Relaxed structures: Fd-3m LuRh2(111) on P63/mmc Ru(0001)

1 cell of LuRh2(111) on 4 of Ru(0001), with [1-10] along [11-20]; the film is strained by +3.3% and +3.3% in the plane and −2.2% along its normal. The learned potential PET-MAD placed the film on the substrate, for up to three pairs of terminations. DFT then relaxed up to 6 Å on each side of the interface, with the rest of the substrate held and the rest of the film rigid, and the same atoms of each slab alone.

The interface (6 Lu, 12 Rh and 24 Ru atoms), relaxed in r2SCAN+rVV10:
42
Lattice="5.3983 0 0 -2.6992 4.6751 0 0 0 38.4" pbc="T T F"
Ru 0.001 1.557 7.544
Ru 2.7 1.557 7.544
Ru -1.349 3.895 7.544
Ru 1.35 3.895 7.544
Ru 1.35 0.779 9.596
Ru 4.049 0.779 9.596
Ru 0 3.117 9.596
Ru 2.699 3.117 9.596
Ru -0.001 1.557 11.748
Ru 2.699 1.557 11.748
Ru -1.35 3.895 11.748
Ru 1.349 3.895 11.748
Ru 1.339 0.784 13.876
Ru 4.033 0.786 13.874
Ru -0.009 3.12 13.893
Ru 2.688 3.121 13.876
Ru -0.003 1.556 16.014
Ru 2.698 1.558 15.997
Ru -1.344 3.891 16.018
Ru 1.349 3.898 16.014
Ru 1.36 0.792 18.076
Ru 4.029 0.789 18.085
Ru 0.002 3.114 18.077
Ru 2.692 3.099 18.076
Rh -0.002 1.55 20.224
Rh -1.361 3.901 20.217
Rh 1.355 3.9 20.224
Lu 2.693 1.561 21.261
Rh -0.004 3.119 22.282
Lu 5.387 0.006 22.71
Rh 2.691 0.03 24.287
Rh 1.368 2.329 24.294
Rh 4.02 2.33 24.289
Lu -2.69 4.673 25.862
Rh 2.711 1.553 26.388
Lu 0.01 3.116 26.796
Rh 1.327 0.755 28.461
Rh 4.074 0.758 28.462
Rh 2.696 3.133 28.463
Lu 0.015 3.111 29.856
Rh 2.704 4.662 30.639
Lu 2.707 1.551 30.827

The strained slab of Fd-3m LuRh2(111) alone (6 Lu and 12 Rh atoms), relaxed in r2SCAN+rVV10:
18
Lattice="5.3983 0 0 -2.6992 4.6751 0 0 0 24" pbc="T T F"
Rh 0.011 1.542 6.732
Rh -1.342 3.901 6.738
Rh 1.38 3.908 6.736
Lu 2.712 1.558 7.814
Rh 0.012 3.116 8.748
Lu -2.677 4.67 9.076
Rh 2.718 0.034 10.744
Rh 4.035 2.32 10.746
Rh 1.385 2.326 10.753
Lu 0.017 0.001 12.315
Rh 2.719 1.555 12.841
Lu 0.018 3.119 13.249
Rh 1.336 0.758 14.913
Rh 4.083 0.76 14.915
Rh 2.705 3.136 14.916
Lu 0.023 3.114 16.309
Rh -2.686 4.664 17.091
Lu 2.715 1.554 17.28

The interface (6 Lu, 12 Rh and 24 Ru atoms), relaxed in r2SCAN+rVV10:
42
Lattice="5.3983 0 0 -2.6992 4.6751 0 0 0 38.4" pbc="T T F"
Ru 0.001 1.557 7.59
Ru 2.7 1.557 7.59
Ru -1.349 3.895 7.59
Ru 1.35 3.895 7.59
Ru 1.35 0.779 9.642
Ru 4.049 0.779 9.642
Ru 0 3.117 9.642
Ru 2.699 3.117 9.642
Ru -0.001 1.557 11.793
Ru 2.699 1.557 11.793
Ru -1.35 3.895 11.793
Ru 1.349 3.895 11.793
Ru 1.333 0.778 13.922
Ru 4.025 0.78 13.935
Ru -0.025 3.114 13.919
Ru 2.677 3.112 13.931
Ru 0 1.516 16.035
Ru -1.398 3.922 16.039
Ru 1.328 3.884 16.034
Ru 2.669 1.552 16.059
Ru -0.125 3.047 18.033
Ru 4.082 0.746 18.141
Ru 1.39 0.814 18.215
Ru 2.685 3.209 18.156
Rh 3.261 1.922 20.359
Lu 0.687 3.57 20.393
Lu 0.623 0.416 20.966
Rh -0.82 2.676 22.532
Rh 3.217 0.41 22.628
Rh 1.927 2.687 22.621
Lu 0.475 0.341 24.2
Rh 0.458 3.452 24.634
Lu 3.179 1.897 25.136
Rh 0.475 1.919 26.734
Rh -0.856 4.232 26.728
Rh 1.812 4.228 26.728
Lu 3.179 1.897 28.355
Rh 0.477 0.336 28.758
Lu 0.481 3.453 29.622
Rh 1.853 1.133 30.738
Rh 4.498 1.134 30.737
Rh 3.177 3.425 30.738

The strained slab of Fd-3m LuRh2(111) alone (6 Lu and 12 Rh atoms), relaxed in r2SCAN+rVV10:
18
Lattice="5.3983 0 0 -2.6992 4.6751 0 0 0 24" pbc="T T F"
Lu 0.102 3.212 6.735
Rh 2.793 1.658 6.933
Lu 0.112 0.09 7.757
Rh 2.804 0.114 9.084
Rh -1.259 2.424 9.08
Rh 1.47 2.426 9.091
Lu 0.099 0.102 10.851
Rh 0.097 3.215 11.154
Lu 2.801 1.659 11.681
Rh 0.098 1.681 13.279
Rh -1.233 3.994 13.274
Rh 1.435 3.989 13.273
Lu 2.802 1.659 14.9
Rh 0.1 0.098 15.303
Lu 0.104 3.214 16.167
Rh 1.476 0.894 17.284
Rh 4.121 0.896 17.282
Rh 2.8 3.187 17.284

The interface (6 Lu, 12 Rh and 24 Ru atoms), relaxed in r2SCAN+rVV10:
42
Lattice="5.3983 0 0 -2.6992 4.6751 0 0 0 38.4" pbc="T T F"
Ru 0.001 1.557 7.394
Ru 2.7 1.557 7.394
Ru -1.349 3.895 7.394
Ru 1.35 3.895 7.394
Ru 1.35 0.779 9.446
Ru 4.049 0.779 9.446
Ru 0 3.117 9.446
Ru 2.699 3.117 9.446
Ru -0.001 1.557 11.598
Ru 2.699 1.557 11.598
Ru -1.35 3.895 11.598
Ru 1.349 3.895 11.598
Ru 1.338 0.783 13.721
Ru 4.041 0.786 13.736
Ru -0.01 3.122 13.73
Ru 2.69 3.123 13.729
Ru -0.017 1.545 15.848
Ru 2.711 1.544 15.847
Ru 1.344 3.919 15.85
Ru -1.351 3.902 15.874
Ru 1.343 0.803 17.927
Ru -0.007 3.081 17.898
Ru 2.694 3.086 17.894
Ru 4.041 0.836 18.012
Rh 1.344 3.888 19.97
Rh -0.001 1.508 20.31
Rh 2.685 1.509 20.315
Lu -1.353 3.818 20.348
Lu 1.353 3.289 22.442
Rh 1.346 0.391 22.628
Lu 4.046 1.724 23.17
Rh 1.347 1.847 24.773
Rh -0.006 4.183 24.772
Rh 2.693 4.184 24.777
Lu 4.045 1.839 26.411
Rh 1.344 3.402 26.865
Lu 1.346 0.281 27.327
Rh -0.018 2.615 28.942
Rh 2.699 2.612 28.946
Rh 4.046 0.293 28.95
Lu 1.345 0.275 30.447
Rh 4.047 1.842 30.99

The strained slab of Fd-3m LuRh2(111) alone (6 Lu and 12 Rh atoms), relaxed in r2SCAN+rVV10:
18
Lattice="5.3983 0 0 -2.6992 4.6751 0 0 0 25.6" pbc="T T F"
Rh 1.344 3.74 7.281
Lu -1.356 3.728 7.421
Rh -0.014 1.398 8.088
Rh 2.72 1.384 8.1
Lu 1.346 3.485 9.744
Rh 1.345 0.241 10.037
Lu 4.037 1.896 10.587
Rh 1.345 1.847 12.169
Rh -0.008 4.183 12.169
Rh 2.691 4.184 12.173
Lu 4.044 1.839 13.808
Rh 1.343 3.402 14.261
Lu 1.344 0.281 14.724
Rh 4.044 0.293 16.347
Rh -0.02 2.615 16.339
Rh 2.697 2.612 16.342
Lu 1.344 0.275 17.844
Rh 4.046 1.842 18.387
